Relaxed crystal structures

MgTiN2 (Pnma), relaxed in r2SCAN:
{"group": "Pnma", "cell": {"a": 6.073, "b": 4.258, "c": 7.077}, "sites": [["Mg", "4c", 0.0839, 0.25, 0.1198], ["Ti", "4c", 0.0772, 0.25, 0.6282], ["N", "4c", 0.4032, 0.25, 0.6401], ["N", "4c", 0.4293, 0.25, 0.1117]]}

MgTiN2 (I-42d), relaxed in r2SCAN:
{"group": "I-42d", "cell": {"a": 4.699, "c": 9.039}, "sites": [["Mg", "4a", 0, 0, 0], ["Ti", "4b", 0, 0, 0.5], ["N", "8d", 0.2825, 0.25, 0.125]]}
